Relaxed structures: Fm-3m Al(100) on P212121 BaSiO3(001)

10 cells of Al(100) on 3 of BaSiO3(001), with [011] along [010]; the film is strained by −0.9% and −2.5% in the plane and +2.1% along its normal. The learned potential PET-MAD placed the film on the substrate, for up to three pairs of terminations. DFT then relaxed up to 6 Å on each side of the interface, with the rest of the substrate held and the rest of the film rigid, and the same atoms of each slab alone.

The interface (Al60Ba18O54Si18), relaxed in r2SCAN+rVV10:
150
Lattice="0 5.5765 0 -13.7083 0 0 0 0 43.2" pbc="T T F"
O -10.235 2.272 6.802
O -5.666 2.272 6.802
O -1.097 2.272 6.802
Ba -12.45 3.793 7.093
Ba -7.881 3.793 7.093
Ba -3.311 3.793 7.093
O -10.241 5.154 7.589
O -5.672 5.154 7.589
O -1.102 5.154 7.589
Si -9.937 1.128 7.859
Si -5.368 1.128 7.859
Si -0.798 1.128 7.859
O -12.868 1.173 8.239
O -8.299 1.173 8.239
O -3.729 1.173 8.239
O -10.582 1.515 9.368
O -6.013 1.515 9.368
O -1.443 1.515 9.368
Si -12.206 1.656 9.687
Si -7.636 1.656 9.687
Si -3.067 1.656 9.687
O -12.503 3.227 9.876
O -7.934 3.227 9.876
O -3.364 3.227 9.876
Ba -10.164 4.535 10.543
Ba -5.594 4.535 10.543
Ba -1.025 4.535 10.543
O -12.549 0.664 10.892
O -7.98 0.664 10.892
O -3.41 0.664 10.892
O -10.297 3.43 12.926
O -5.727 3.43 12.926
O -1.158 3.43 12.926
Ba -12.654 1.756 13.249
Ba -8.085 1.756 13.249
Ba -3.515 1.756 13.249
O -10.31 0.448 13.837
O -5.74 0.448 13.837
O -1.171 0.448 13.837
Si -10.61 4.471 14.1
Si -6.04 4.471 14.1
Si -1.471 4.471 14.1
O -12.232 4.358 14.469
O -7.663 4.358 14.469
O -3.093 4.358 14.469
O -9.948 4.007 15.558
O -5.378 4.007 15.558
O -0.809 4.007 15.558
Si -12.895 3.893 15.927
Si -8.325 3.893 15.927
Si -3.756 3.893 15.927
O -12.595 2.341 16.19
O -8.025 2.341 16.19
O -3.456 2.341 16.19
Ba -10.37 1.032 16.778
Ba -5.8 1.032 16.778
Ba -1.231 1.032 16.778
O -12.582 4.935 17.101
O -8.012 4.935 17.101
O -3.443 4.935 17.101
O -10.23 2.034 19.201
O -1.038 2.034 19.201
O -5.63 2.067 19.17
Ba -12.452 3.73 19.444
Ba -7.889 3.74 19.431
Ba -3.308 3.742 19.433
O -5.656 5.033 20.008
O -10.229 5.008 20.066
O -1.084 5.009 20.065
Si -5.332 0.99 20.312
Si -9.918 0.971 20.352
Si -0.758 0.969 20.36
O -8.289 1.038 20.714
O -3.711 1.047 20.703
O -12.854 1.013 20.783
O -10.562 1.412 21.835
O -5.991 1.434 21.783
O -1.435 1.42 21.823
Si -7.605 1.64 22.096
Si -3.052 1.642 22.104
Si -12.176 1.645 22.157
O -12.451 3.218 22.204
O -7.898 3.204 22.189
O -3.328 3.21 22.194
Ba -10.12 4.355 23.023
Ba -5.572 4.396 22.984
Ba -0.987 4.36 23.016
O -7.946 0.674 23.344
O -3.441 0.683 23.343
O -12.539 0.749 23.448
Al -7.888 0.817 25.166
Al -3.432 0.825 25.164
Al -12.524 0.921 25.295
Al -7.126 3.411 26.012
Al -4.183 3.399 26.037
Al -12.496 3.666 25.978
Al -9.866 2.563 26.205
Al -1.436 2.557 26.191
Al -10.051 5.346 26.293
Al -1.272 5.336 26.287
Al -5.658 0.871 26.635
Al -8.194 1.274 28.095
Al -3.115 1.276 28.091
Al -11.137 1.266 28.247
Al -0.177 1.261 28.244
Al -11.154 4.029 28.336
Al -0.153 4.026 28.331
Al -8.415 4.076 28.256
Al -5.657 4.132 28.252
Al -2.892 4.077 28.262
Al -7.002 2.66 30.228
Al -4.307 2.659 30.228
Al -7.007 5.49 30.24
Al -4.301 5.49 30.239
Al -12.509 2.646 30.303
Al -9.738 2.658 30.254
Al -1.569 2.657 30.254
Al -12.509 5.452 30.284
Al -9.752 5.488 30.267
Al -1.555 5.487 30.267
Al -11.138 1.28 32.28
Al -8.396 1.28 32.28
Al -5.654 1.28 32.28
Al -2.913 1.28 32.28
Al -0.171 1.28 32.28
Al -11.138 4.068 32.28
Al -8.396 4.068 32.28
Al -5.654 4.068 32.28
Al -2.913 4.068 32.28
Al -0.171 4.068 32.28
Al -12.511 2.674 34.324
Al -9.769 2.674 34.324
Al -7.028 2.674 34.324
Al -4.286 2.674 34.324
Al -1.544 2.674 34.324
Al -12.511 5.462 34.324
Al -9.769 5.462 34.324
Al -7.028 5.462 34.324
Al -4.286 5.462 34.324
Al -1.544 5.462 34.324
Al -11.14 1.278 36.379
Al -8.398 1.278 36.379
Al -5.656 1.278 36.379
Al -2.915 1.278 36.379
Al -0.173 1.278 36.379
Al -11.14 4.066 36.379
Al -8.398 4.066 36.379
Al -5.656 4.066 36.379
Al -2.915 4.066 36.379
Al -0.173 4.066 36.379

The strained slab of Fm-3m Al(100) alone (Al60), relaxed in r2SCAN+rVV10:
60
Lattice="0 5.5765 0 -13.7083 0 0 0 0 24" pbc="T T F"
Al -12.493 2.691 6.888
Al -9.751 2.691 6.888
Al -7.009 2.691 6.888
Al -4.268 2.691 6.888
Al -1.526 2.691 6.888
Al -12.493 5.48 6.888
Al -9.751 5.48 6.888
Al -7.009 5.48 6.888
Al -4.268 5.48 6.888
Al -1.526 5.48 6.888
Al -11.122 1.297 8.939
Al -8.38 1.297 8.939
Al -5.638 1.297 8.939
Al -2.897 1.297 8.939
Al -0.155 1.297 8.939
Al -11.122 4.085 8.939
Al -8.38 4.085 8.939
Al -5.638 4.085 8.939
Al -2.897 4.085 8.939
Al -0.155 4.085 8.939
Al -12.492 2.691 11.004
Al -9.75 2.691 11.004
Al -7.009 2.691 11.004
Al -4.267 2.691 11.004
Al -1.525 2.691 11.004
Al -12.492 5.48 11.004
Al -9.75 5.48 11.004
Al -7.009 5.48 11.004
Al -4.267 5.48 11.004
Al -1.525 5.48 11.004
Al -11.121 1.297 13.02
Al -8.379 1.297 13.02
Al -5.637 1.297 13.02
Al -2.896 1.297 13.02
Al -0.154 1.297 13.02
Al -11.121 4.085 13.02
Al -8.379 4.085 13.02
Al -5.637 4.085 13.02
Al -2.896 4.085 13.02
Al -0.154 4.085 13.02
Al -12.494 2.691 15.063
Al -9.752 2.691 15.063
Al -7.011 2.691 15.063
Al -4.269 2.691 15.063
Al -1.528 2.691 15.063
Al -12.494 5.479 15.063
Al -9.752 5.479 15.063
Al -7.011 5.479 15.063
Al -4.269 5.479 15.063
Al -1.528 5.479 15.063
Al -11.123 1.295 17.118
Al -8.381 1.295 17.118
Al -5.639 1.295 17.118
Al -2.898 1.295 17.118
Al -0.156 1.295 17.118
Al -11.123 4.083 17.118
Al -8.381 4.083 17.118
Al -5.639 4.083 17.118
Al -2.898 4.083 17.118
Al -0.156 4.083 17.118
